Relaxed structures: Hf5GaSb3

In Hf5GaSb3, one Sb atom in 12 was replaced by Sn, Pb or Bi. All runs used one cell of 36 atoms, in which the atoms and the lattice relaxed.

Hf5GaSb3 (P63/mcm), relaxed in r2SCAN:
{"group": "P6_3/mcm", "cell": {"a": 8.583, "c": 5.76}, "sites": [["Ga", "2b", 0, 0, 0], ["Hf", "4d", "1/3", "2/3", 0], ["Hf", "6g", 0, 0.2679, 0.25], ["Sb", "6g", 0, 0.3904, 0.75]]}

Hf5GaSb3 (P63/mcm), relaxed in PBEsol:
{"group": "P6_3/mcm", "cell": {"a": 8.514, "c": 5.721}, "sites": [["Ga", "2b", 0, 0, 0], ["Hf", "4d", "1/3", "2/3", 0], ["Hf", "6g", 0, 0.269, 0.25], ["Sb", "6g", 0, 0.3895, 0.75]]}

Hf5GaSb3 (P63/mcm), relaxed in HSE06:
{"group": "P6_3/mcm", "cell": {"a": 8.584, "c": 5.76}, "sites": [["Ga", "2b", 0, 0, 0], ["Hf", "4d", "1/3", "2/3", 0], ["Hf", "6g", 0, 0.2684, 0.25], ["Sb", "6g", 0, 0.3907, 0.75]]}

Hf5GaSb3 (P63/mcm), relaxed in HSEsol:
{"group": "P6_3/mcm", "cell": {"a": 8.508, "c": 5.712}, "sites": [["Ga", "2b", 0, 0, 0], ["Hf", "4d", "1/3", "2/3", 0], ["Hf", "6g", 0, 0.2683, 0.25], ["Sb", "6g", 0, 0.3904, 0.75]]}

Sn substituting for Sb in Hf5GaSb3 (P63/mcm), 1 in 12, relaxed in r2SCAN:
{"group": "Amm2", "cell": {"a": 11.53, "b": 14.873, "c": 8.579}, "sites": [["Ga", "4c", 0.1236, 0, 0.0005], ["Ga", "4c", 0.3756, 0, 0.9988], ["Hf", "2a", 0, 0, 0.2689], ["Hf", "2b", 0.5, 0, 0.2673], ["Hf", "4c", 0.2482, 0, 0.7335], ["Hf", "4d", 0, 0.1345, 0.8657], ["Hf", "4e", 0.5, 0.1346, 0.866], ["Hf", "8f", 0.1249, 0.1666, 0.4997], ["Hf", "8f", 0.2499, 0.1333, 0.1334], ["Hf", "8f", 0.3753, 0.1668, 0.5], ["Sb", "2a", 0, 0, 0.61], ["Sb", "4c", 0.252, 0, 0.3917], ["Sb", "4d", 0, 0.1949, 0.1947], ["Sb", "4e", 0.5, 0.1948, 0.1948], ["Sb", "8f", 0.2502, 0.1954, 0.8044], ["Sn", "2b", 0.5, 0, 0.6123]]}

Sn substituting for Sb in Hf5GaSb3 (P63/mcm), 1 in 12, relaxed in PBEsol:
{"group": "Amm2", "cell": {"a": 11.449, "b": 14.753, "c": 8.511}, "sites": [["Ga", "4c", 0.1238, 0, 0.0005], ["Ga", "4c", 0.3755, 0, 0.9988], ["Hf", "2a", 0, 0, 0.2697], ["Hf", "2b", 0.5, 0, 0.2683], ["Hf", "4c", 0.2481, 0, 0.7323], ["Hf", "4d", 0, 0.1349, 0.8652], ["Hf", "4e", 0.5, 0.1352, 0.8658], ["Hf", "8f", 0.1249, 0.1666, 0.4997], ["Hf", "8f", 0.2499, 0.1338, 0.134], ["Hf", "8f", 0.3753, 0.1668, 0.5], ["Sb", "2a", 0, 0, 0.6107], ["Sb", "4c", 0.2518, 0, 0.3907], ["Sb", "4d", 0, 0.1946, 0.1943], ["Sb", "4e", 0.5, 0.1944, 0.1944], ["Sb", "8f", 0.2502, 0.1949, 0.8048], ["Sn", "2b", 0.5, 0, 0.6133]]}

Sn substituting for Sb in Hf5GaSb3 (P63/mcm), 1 in 12, relaxed in HSE06:
{"group": "Amm2", "cell": {"a": 11.53, "b": 14.874, "c": 8.581}, "sites": [["Ga", "4c", 0.1235, 0, 0.0005], ["Ga", "4c", 0.3756, 0, 0.9987], ["Hf", "2a", 0, 0, 0.2695], ["Hf", "2b", 0.5, 0, 0.2679], ["Hf", "4c", 0.2479, 0, 0.7331], ["Hf", "4d", 0, 0.1348, 0.8653], ["Hf", "4e", 0.5, 0.135, 0.8659], ["Hf", "8f", 0.1249, 0.1666, 0.4997], ["Hf", "8f", 0.2499, 0.1335, 0.1337], ["Hf", "8f", 0.3752, 0.1669, 0.5], ["Sb", "2a", 0, 0, 0.6099], ["Sb", "4c", 0.2519, 0, 0.392], ["Sb", "4d", 0, 0.195, 0.1947], ["Sb", "4e", 0.5, 0.1948, 0.1948], ["Sb", "8f", 0.2502, 0.1955, 0.8042], ["Sn", "2b", 0.5, 0, 0.6125]]}

Sn substituting for Sb in Hf5GaSb3 (P63/mcm), 1 in 12, relaxed in HSEsol:
{"group": "Amm2", "cell": {"a": 11.436, "b": 14.742, "c": 8.504}, "sites": [["Ga", "4c", 0.1236, 0, 0.0005], ["Ga", "4c", 0.3756, 0, 0.9987], ["Hf", "2a", 0, 0, 0.2694], ["Hf", "2b", 0.5, 0, 0.2678], ["Hf", "4c", 0.248, 0, 0.7331], ["Hf", "4d", 0, 0.1347, 0.8654], ["Hf", "4e", 0.5, 0.1349, 0.866], ["Hf", "8f", 0.1249, 0.1666, 0.4997], ["Hf", "8f", 0.2499, 0.1335, 0.1336], ["Hf", "8f", 0.3752, 0.1669, 0.5], ["Sb", "2a", 0, 0, 0.6101], ["Sb", "4c", 0.2519, 0, 0.3917], ["Sb", "4d", 0, 0.1949, 0.1946], ["Sb", "4e", 0.5, 0.1947, 0.1947], ["Sb", "8f", 0.2502, 0.1953, 0.8043], ["Sn", "2b", 0.5, 0, 0.6126]]}

Pb substituting for Sb in Hf5GaSb3 (P63/mcm), 1 in 12, relaxed in r2SCAN:
{"group": "Amm2", "cell": {"a": 11.54, "b": 14.884, "c": 8.593}, "sites": [["Ga", "4c", 0.123, 0, 0.0013], ["Ga", "4c", 0.3751, 0, 0.9977], ["Hf", "2a", 0, 0, 0.2694], ["Hf", "2b", 0.5, 0, 0.2652], ["Hf", "4c", 0.2451, 0, 0.734], ["Hf", "4d", 0, 0.1346, 0.8653], ["Hf", "4e", 0.5, 0.136, 0.8693], ["Hf", "8f", 0.1248, 0.1668, 0.4994], ["Hf", "8f", 0.25, 0.1334, 0.1332], ["Hf", "8f", 0.3748, 0.1678, 0.4992], ["Pb", "2b", 0.5, 0, 0.6153], ["Sb", "2a", 0, 0, 0.6096], ["Sb", "4c", 0.2519, 0, 0.3916], ["Sb", "4d", 0, 0.1949, 0.1945], ["Sb", "4e", 0.5, 0.1949, 0.1954], ["Sb", "8f", 0.2503, 0.1952, 0.8038]]}

Pb substituting for Sb in Hf5GaSb3 (P63/mcm), 1 in 12, relaxed in PBEsol:
{"group": "Amm2", "cell": {"a": 11.46, "b": 14.764, "c": 8.525}, "sites": [["Ga", "4c", 0.1251, 0, 0.9976], ["Ga", "4c", 0.3768, 0, 0.0013], ["Hf", "2a", 0, 0, 0.266], ["Hf", "2b", 0.5, 0, 0.2702], ["Hf", "4c", 0.2548, 0, 0.7326], ["Hf", "4d", 0, 0.1365, 0.8691], ["Hf", "4e", 0.5, 0.1349, 0.8649], ["Hf", "8f", 0.1252, 0.1679, 0.4991], ["Hf", "8f", 0.25, 0.1339, 0.1338], ["Hf", "8f", 0.3752, 0.1668, 0.4994], ["Pb", "2a", 0, 0, 0.616], ["Sb", "2b", 0.5, 0, 0.6102], ["Sb", "4c", 0.2483, 0, 0.3905], ["Sb", "4d", 0, 0.1946, 0.1952], ["Sb", "4e", 0.5, 0.1946, 0.1942], ["Sb", "8f", 0.2497, 0.1947, 0.8043]]}

Pb substituting for Sb in Hf5GaSb3 (P63/mcm), 1 in 12, relaxed in HSE06:
{"group": "Amm2", "cell": {"a": 11.541, "b": 14.886, "c": 8.593}, "sites": [["Ga", "4c", 0.1229, 0, 0.0013], ["Ga", "4c", 0.3749, 0, 0.9977], ["Hf", "2a", 0, 0, 0.2699], ["Hf", "2b", 0.5, 0, 0.2656], ["Hf", "4c", 0.245, 0, 0.7334], ["Hf", "4d", 0, 0.1349, 0.8651], ["Hf", "4e", 0.5, 0.1362, 0.869], ["Hf", "8f", 0.1248, 0.1668, 0.4995], ["Hf", "8f", 0.25, 0.1336, 0.1335], ["Hf", "8f", 0.3748, 0.1678, 0.4991], ["Pb", "2b", 0.5, 0, 0.6153], ["Sb", "2a", 0, 0, 0.6094], ["Sb", "4c", 0.2518, 0, 0.3918], ["Sb", "4d", 0, 0.195, 0.1946], ["Sb", "4e", 0.5, 0.1951, 0.1955], ["Sb", "8f", 0.2503, 0.1953, 0.8037]]}

Pb substituting for Sb in Hf5GaSb3 (P63/mcm), 1 in 12, relaxed in HSEsol:
{"group": "Amm2", "cell": {"a": 11.446, "b": 14.753, "c": 8.516}, "sites": [["Ga", "4c", 0.1231, 0, 0.0013], ["Ga", "4c", 0.3749, 0, 0.9977], ["Hf", "2a", 0, 0, 0.2698], ["Hf", "2b", 0.5, 0, 0.2656], ["Hf", "4c", 0.2453, 0, 0.7334], ["Hf", "4d", 0, 0.1348, 0.8652], ["Hf", "4e", 0.5, 0.1361, 0.869], ["Hf", "8f", 0.1248, 0.1668, 0.4995], ["Hf", "8f", 0.25, 0.1336, 0.1334], ["Hf", "8f", 0.3748, 0.1678, 0.4991], ["Pb", "2b", 0.5, 0, 0.6152], ["Sb", "2a", 0, 0, 0.6097], ["Sb", "4c", 0.2518, 0, 0.3915], ["Sb", "4d", 0, 0.1949, 0.1946], ["Sb", "4e", 0.5, 0.195, 0.1954], ["Sb", "8f", 0.2503, 0.1951, 0.8039]]}

Bi substituting for Sb in Hf5GaSb3 (P63/mcm), 1 in 12, relaxed in r2SCAN:
{"group": "Amm2", "cell": {"a": 11.538, "b": 14.883, "c": 8.604}, "sites": [["Bi", "2b", 0.5, 0, 0.6126], ["Ga", "4c", 0.1239, 0, 0.0011], ["Ga", "4c", 0.3742, 0, 0.998], ["Hf", "2a", 0, 0, 0.2687], ["Hf", "2b", 0.5, 0, 0.2637], ["Hf", "4c", 0.2458, 0, 0.7329], ["Hf", "4d", 0, 0.1341, 0.8655], ["Hf", "4e", 0.5, 0.136, 0.871], ["Hf", "8f", 0.1248, 0.1671, 0.4995], ["Hf", "8f", 0.25, 0.1339, 0.1337], ["Hf", "8f", 0.3744, 0.1683, 0.4991], ["Sb", "2a", 0, 0, 0.6088], ["Sb", "4c", 0.2504, 0, 0.3906], ["Sb", "4d", 0, 0.1951, 0.1948], ["Sb", "4e", 0.5, 0.1954, 0.1963], ["Sb", "8f", 0.2499, 0.195, 0.8042]]}

Bi substituting for Sb in Hf5GaSb3 (P63/mcm), 1 in 12, relaxed in PBEsol:
{"group": "Amm2", "cell": {"a": 11.458, "b": 14.764, "c": 8.534}, "sites": [["Bi", "2b", 0.5, 0, 0.6134], ["Ga", "4c", 0.1239, 0, 0.0012], ["Ga", "4c", 0.3741, 0, 0.998], ["Hf", "2a", 0, 0, 0.2697], ["Hf", "2b", 0.5, 0, 0.2647], ["Hf", "4c", 0.2459, 0, 0.7318], ["Hf", "4d", 0, 0.1346, 0.865], ["Hf", "4e", 0.5, 0.1365, 0.8704], ["Hf", "8f", 0.1248, 0.167, 0.4995], ["Hf", "8f", 0.25, 0.1344, 0.1342], ["Hf", "8f", 0.3744, 0.1683, 0.4991], ["Sb", "2a", 0, 0, 0.6097], ["Sb", "4c", 0.2504, 0, 0.3896], ["Sb", "4d", 0, 0.1947, 0.1944], ["Sb", "4e", 0.5, 0.1949, 0.1959], ["Sb", "8f", 0.2499, 0.1946, 0.8047]]}

Bi substituting for Sb in Hf5GaSb3 (P63/mcm), 1 in 12, relaxed in HSE06:
{"group": "Amm2", "cell": {"a": 11.535, "b": 14.886, "c": 8.604}, "sites": [["Bi", "2a", 0, 0, 0.6123], ["Ga", "4c", 0.1259, 0, 0.998], ["Ga", "4c", 0.3761, 0, 0.0011], ["Hf", "2a", 0, 0, 0.2643], ["Hf", "2b", 0.5, 0, 0.2691], ["Hf", "4c", 0.2541, 0, 0.7324], ["Hf", "4d", 0, 0.1362, 0.8705], ["Hf", "4e", 0.5, 0.1343, 0.8653], ["Hf", "8f", 0.1256, 0.1683, 0.4991], ["Hf", "8f", 0.2501, 0.1341, 0.134], ["Hf", "8f", 0.3751, 0.167, 0.4995], ["Sb", "2b", 0.5, 0, 0.6085], ["Sb", "4c", 0.2496, 0, 0.3909], ["Sb", "4d", 0, 0.1955, 0.1963], ["Sb", "4e", 0.5, 0.1953, 0.195], ["Sb", "8f", 0.25, 0.1952, 0.8041]]}

Bi substituting for Sb in Hf5GaSb3 (P63/mcm), 1 in 12, relaxed in HSEsol:
{"group": "Amm2", "cell": {"a": 11.441, "b": 14.753, "c": 8.526}, "sites": [["Bi", "2a", 0, 0, 0.6124], ["Ga", "4c", 0.1259, 0, 0.9981], ["Ga", "4c", 0.376, 0, 0.001], ["Hf", "2a", 0, 0, 0.2643], ["Hf", "2b", 0.5, 0, 0.269], ["Hf", "4c", 0.2539, 0, 0.7324], ["Hf", "4d", 0, 0.1361, 0.8704], ["Hf", "4e", 0.5, 0.1343, 0.8654], ["Hf", "8f", 0.1256, 0.1682, 0.4991], ["Hf", "8f", 0.25, 0.1341, 0.1339], ["Hf", "8f", 0.3751, 0.167, 0.4996], ["Sb", "2b", 0.5, 0, 0.6088], ["Sb", "4c", 0.2497, 0, 0.3905], ["Sb", "4d", 0, 0.1954, 0.1962], ["Sb", "4e", 0.5, 0.1952, 0.1949], ["Sb", "8f", 0.25, 0.195, 0.8042]]}
